Relaxed structures from a DFT study of Al in place of Hf paired with a vacancy of O at the 180° domain wall on (100) in polar orthorhombic (Pca21) HfO2

They can include metastable forms and reference structures, such as a clean host or a free molecule. Learned potentials proposed many of the starting structures, and made any amorphous part.

The defect with the wall at one place (AlHf63O127, charge +1), relaxed in r2SCAN+rVV10:
191
Lattice="5.0433 5.0175 0 -5.0433 5.0175 0 0.0001 -0.3324 41.897" pbc="T T T"
O -1.287 3.833 0.119
O 3.756 3.833 0.12
O -3.845 6.027 0.487
O 1.198 6.027 0.487
Hf -0.199 2.375 1.145
Hf -0.199 7.392 1.145
Hf -2.68 4.701 1.474
Hf 2.363 4.701 1.474
O -1.02 5.79 2.102
O 4.023 5.79 2.102
O 1.088 3.346 2.494
O 1.088 8.363 2.494
O -1.437 3.369 2.732
O -1.437 8.387 2.732
O -3.461 5.733 3.2
O 1.582 5.733 3.2
Hf -0.184 4.733 3.761
Hf -0.184 9.75 3.761
Hf 2.353 2.367 4.093
Hf 2.354 7.385 4.093
O -0.89 1.389 4.665
O -0.891 6.406 4.666
O 1.1 3.747 5.133
O 1.1 8.764 5.133
O -1.423 3.753 5.341
O 3.62 3.753 5.341
O -3.394 6.412 5.854
O 1.649 6.411 5.854
Hf -0.158 2.397 6.38
Hf -0.158 7.414 6.38
Hf -2.672 4.729 6.713
Hf 2.371 4.729 6.713
O -0.854 5.719 7.263
O 4.189 5.719 7.262
O 1.117 3.369 7.772
O 1.117 8.387 7.771
O -1.403 3.365 7.957
O -1.403 8.382 7.958
O -3.362 5.722 8.486
O 1.681 5.722 8.486
Hf -0.14 4.74 8.993
Hf -0.14 9.757 8.993
Hf 2.384 2.401 9.333
Hf 2.385 7.418 9.331
O -0.83 1.421 9.879
O -0.831 6.437 9.88
O 1.132 3.773 10.398
O 1.132 8.79 10.395
O -1.39 3.777 10.575
O 3.654 3.777 10.577
O -3.346 6.443 11.112
O 1.698 6.442 11.111
Hf -0.125 2.411 11.609
Hf -0.124 7.43 11.609
Hf -2.646 4.744 11.946
Hf 2.399 4.745 11.949
O -0.819 0.716 12.498
O -0.82 5.737 12.502
O 1.143 3.383 13.023
O 1.143 8.403 13.014
O -1.377 3.381 13.197
O -1.375 8.397 13.202
O -3.331 5.736 13.731
O 1.708 5.735 13.731
Hf -0.115 4.756 14.221
Hf -0.111 9.776 14.226
Hf 2.409 2.416 14.564
Hf 2.411 7.433 14.565
O -0.803 1.439 15.123
O -0.819 6.439 15.138
O -3.882 3.786 15.621
O 1.156 3.788 15.645
O -1.359 3.803 15.823
O 3.681 3.792 15.828
O 1.71 6.441 16.345
O -3.333 6.464 16.353
Hf -0.097 2.438 16.845
Hf -0.093 7.447 16.84
Hf 2.4 4.735 17.181
Hf -2.613 4.779 17.183
O -0.843 0.762 17.751
O -0.813 5.8 17.823
O 1.176 8.438 18.2
O 1.161 3.392 18.293
O -1.332 3.419 18.43
O -1.349 8.409 18.475
O 1.692 5.738 18.941
O -3.302 5.769 18.976
Hf 4.94 4.795 19.426
Hf -0.1 4.778 19.495
Hf 2.474 7.39 19.729
Hf 2.454 2.43 19.878
O -0.806 1.428 20.378
O -0.802 6.417 20.627
O -3.864 3.735 20.711
O 1.178 3.79 20.908
O -1.368 3.812 21.057
O 3.771 3.801 21.142
O 1.703 6.464 21.502
O -3.427 6.416 21.557
Al 0.161 7.569 21.677
Hf -0.16 2.441 22.102
Hf -2.846 4.644 22.324
Hf 2.366 4.725 22.451
O -1.146 1.016 23.2
O 0.894 8.361 23.194
O 1.056 3.325 23.54
O -1.452 3.691 23.625
O 3.519 3.446 23.797
O -3.551 5.675 23.992
O 1.253 5.81 23.975
Hf 2.547 7.224 24.715
Hf 2.42 2.224 24.93
Hf -0.073 9.59 24.854
Hf 0.07 4.572 25.057
O -1.464 5.749 25.572
O 3.434 5.705 25.671
O 1.296 8.315 25.903
O 1.311 3.327 26.17
O -1.209 3.274 26.262
O -1.187 8.361 26.336
O 0.944 0.761 26.569
O 0.913 5.703 26.692
Hf -2.456 4.657 27.273
Hf 2.636 4.673 27.387
Hf 0.073 7.299 27.625
Hf 0.086 2.297 27.691
O -1.715 6.319 28.157
O 3.379 6.327 28.227
O -3.699 3.67 28.596
O 1.346 3.679 28.714
O -1.173 3.684 28.877
O 3.878 3.655 28.917
O 0.838 1.284 29.347
O 0.818 6.333 29.362
Hf -2.428 2.332 29.948
Hf -2.419 7.332 29.96
Hf 0.1 4.657 30.285
Hf 0.085 9.675 30.289
O -1.706 5.649 30.791
O 3.333 5.659 30.796
O 1.359 3.284 31.316
O 1.354 8.322 31.288
O -1.164 3.298 31.501
O -1.163 8.32 31.516
O 0.811 0.641 32.002
O 0.815 5.658 32.004
Hf -2.413 4.67 32.567
Hf 2.629 4.669 32.574
Hf 0.11 2.329 32.908
Hf 0.107 7.342 32.907
O -1.705 6.36 33.411
O 3.339 6.361 33.414
O -3.673 3.7 33.924
O 1.37 3.704 33.936
O -1.15 3.699 34.126
O 3.894 3.695 34.131
O 0.83 1.344 34.626
O 0.827 6.363 34.628
Hf -2.403 2.34 35.189
Hf -2.403 7.358 35.192
Hf -4.919 4.674 35.522
Hf 0.125 4.673 35.523
O -1.679 5.675 36.042
O 3.364 5.676 36.042
O 1.389 3.315 36.554
O 1.389 8.334 36.55
O -1.134 3.323 36.763
O -1.133 8.341 36.765
O 0.86 0.665 37.227
O 0.861 5.683 37.227
Hf -2.386 4.701 37.81
Hf 2.657 4.701 37.811
Hf 0.15 2.335 38.142
Hf 0.15 7.352 38.142
O -1.614 1.336 38.695
O -1.614 6.354 38.694
O -3.64 3.699 39.162
O 1.404 3.7 39.164
O -1.122 3.723 39.403
O 3.922 3.722 39.403
O 0.988 1.277 39.791
O 0.988 6.295 39.791
Hf -2.397 2.369 40.429
Hf 2.646 2.369 40.429
Hf -4.878 4.695 40.759
Hf 0.166 4.695 40.759
O -1.23 1.044 41.406
O -1.23 6.061 41.407
O 1.254 3.235 41.777
O 1.254 8.253 41.776

The defect with the wall at one place (AlHf63O127, charge +1), relaxed in r2SCAN+rVV10:
191
Lattice="5.0433 5.0175 0 -5.0433 5.0175 0 0.0001 -0.3324 41.897" pbc="T T T"
O -1.273 3.875 0.126
O 3.77 3.875 0.126
O -3.831 6.074 0.488
O 1.212 6.074 0.488
Hf -0.181 2.425 1.152
Hf -0.181 7.443 1.152
Hf -2.665 4.755 1.478
Hf 2.378 4.755 1.478
O -1.011 5.848 2.103
O 4.032 5.848 2.103
O 1.097 3.411 2.499
O 1.097 8.428 2.499
O -1.426 3.43 2.736
O -1.426 8.448 2.736
O -3.453 5.801 3.199
O 1.59 5.801 3.199
Hf -0.18 4.806 3.764
Hf -0.18 9.824 3.764
Hf 2.354 2.44 4.095
Hf 2.354 7.458 4.095
O -0.888 1.466 4.664
O -0.888 6.484 4.664
O 1.101 3.828 5.135
O 1.101 8.845 5.135
O -1.426 3.835 5.339
O 3.617 3.835 5.339
O -3.4 6.496 5.852
O 1.644 6.496 5.852
Hf -0.163 2.485 6.379
Hf -0.163 7.502 6.379
Hf -2.678 4.815 6.711
Hf 2.365 4.814 6.711
O -0.866 5.812 7.257
O 4.177 5.812 7.257
O 1.105 3.465 7.771
O 1.105 8.483 7.77
O -1.413 3.46 7.953
O -1.413 8.478 7.954
O -3.373 5.82 8.48
O 1.67 5.82 8.48
Hf -0.157 4.846 8.989
Hf 4.887 4.846 8.988
Hf 2.366 2.505 9.327
Hf 2.366 7.522 9.326
O -0.846 1.53 9.87
O -0.847 6.547 9.871
O -3.93 3.885 10.389
O 1.113 3.886 10.392
O -1.412 3.89 10.567
O 3.631 3.89 10.567
O -3.37 6.56 11.103
O 1.674 6.559 11.103
Hf -0.148 2.532 11.6
Hf -0.147 7.551 11.601
Hf -2.67 4.861 11.937
Hf 2.374 4.862 11.939
O -0.848 0.84 12.485
O -0.849 5.861 12.489
O 1.113 3.512 13.013
O 1.113 8.53 13.006
O -1.405 3.509 13.186
O -1.403 8.524 13.19
O -3.359 5.866 13.718
O 1.68 5.866 13.718
Hf -0.148 4.894 14.21
Hf 4.899 4.897 14.215
Hf 2.373 2.551 14.55
Hf -2.667 2.551 14.553
O -0.834 1.583 15.104
O -0.851 6.579 15.124
O -3.917 3.93 15.61
O 1.12 3.932 15.629
O -1.397 3.946 15.811
O 3.641 3.936 15.809
O 1.672 1.595 16.337
O 1.669 6.59 16.331
Hf -0.134 2.59 16.831
Hf -0.133 7.599 16.824
Hf -2.653 4.928 17.168
Hf 2.36 4.886 17.163
O -0.883 0.911 17.716
O -0.857 5.958 17.806
O 1.13 8.595 18.189
O 1.117 3.554 18.27
O -1.379 3.583 18.424
O 3.649 3.551 18.454
O 1.651 5.904 18.928
O -3.35 5.93 18.955
Hf 4.889 4.968 19.404
Hf -0.146 4.946 19.483
Hf -2.63 2.551 19.716
Hf 2.407 2.594 19.855
O -0.86 1.613 20.322
O -0.845 6.584 20.609
O -3.917 3.926 20.701
O 1.133 3.957 20.868
O -1.426 3.992 21.077
O 3.715 3.953 21.111
O 1.567 1.573 21.543
O 1.639 6.664 21.5
Al 0.102 7.764 21.652
Hf -0.202 2.604 22.069
Hf -2.909 4.826 22.329
Hf 2.324 4.925 22.408
O -1.062 1.077 23.041
O 0.793 8.57 23.199
O 0.951 3.558 23.495
O -1.568 3.888 23.685
O 3.387 3.752 23.822
O -3.48 5.898 24.039
O 1.365 5.988 24.013
Hf 4.8 4.916 24.709
Hf -0.133 4.865 24.888
Hf 2.269 2.52 25.01
Hf 2.302 7.52 24.952
O -1.033 6.562 25.453
O -1.043 1.569 25.593
O -3.962 3.837 25.933
O 1.092 3.862 26.117
O -1.432 3.921 26.36
O 3.626 3.941 26.367
O 1.38 1.408 26.638
O 1.407 6.42 26.591
Hf -0.166 7.601 27.32
Hf -0.192 2.557 27.389
Hf -2.749 4.916 27.643
Hf 2.306 4.899 27.692
O -1.38 6.299 28.233
O -1.382 1.262 28.31
O 1.208 8.475 28.619
O 1.215 3.447 28.688
O -1.29 3.718 28.949
O 3.759 3.712 28.944
O -3.776 5.924 29.258
O 1.246 5.936 29.252
Hf -2.385 2.273 29.976
Hf -2.374 7.287 29.969
Hf 0.122 4.595 30.299
Hf 0.11 9.627 30.287
O -1.529 5.699 30.875
O 3.502 5.7 30.886
O 1.403 3.254 31.296
O 1.392 8.285 31.273
O -1.123 3.285 31.547
O -1.12 8.306 31.544
O -4.126 5.659 31.973
O 0.925 5.66 31.973
Hf -2.361 4.662 32.584
Hf 2.687 4.656 32.591
Hf 0.155 2.289 32.916
Hf 0.153 7.306 32.911
O -1.636 6.328 33.454
O 3.411 6.325 33.46
O -3.632 3.675 33.916
O 1.41 3.679 33.927
O -1.106 3.677 34.15
O 3.939 3.674 34.151
O 0.893 1.316 34.625
O 0.888 6.335 34.625
Hf -2.363 2.336 35.205
Hf -2.362 7.353 35.208
Hf -4.885 4.668 35.531
Hf 0.159 4.667 35.532
O -1.631 5.679 36.064
O 3.412 5.68 36.064
O -3.623 3.321 36.553
O 1.421 3.319 36.557
O -1.105 3.327 36.779
O -1.105 8.345 36.78
O 0.895 0.676 37.233
O 0.896 5.694 37.233
Hf -2.355 4.713 37.823
Hf 2.688 4.713 37.824
Hf 0.177 2.343 38.15
Hf 0.177 7.36 38.15
O -1.587 1.349 38.711
O -1.587 6.366 38.71
O -3.621 3.718 39.166
O 1.423 3.719 39.167
O -1.1 3.74 39.412
O 3.944 3.74 39.412
O 1.014 1.298 39.798
O 1.014 6.316 39.798
Hf -2.381 2.398 40.44
Hf 2.662 2.398 40.44
Hf -4.865 4.728 40.764
Hf 0.178 4.728 40.764
O -1.21 1.081 41.416
O -1.21 6.099 41.416
O 1.27 3.278 41.781
O 1.27 8.295 41.781
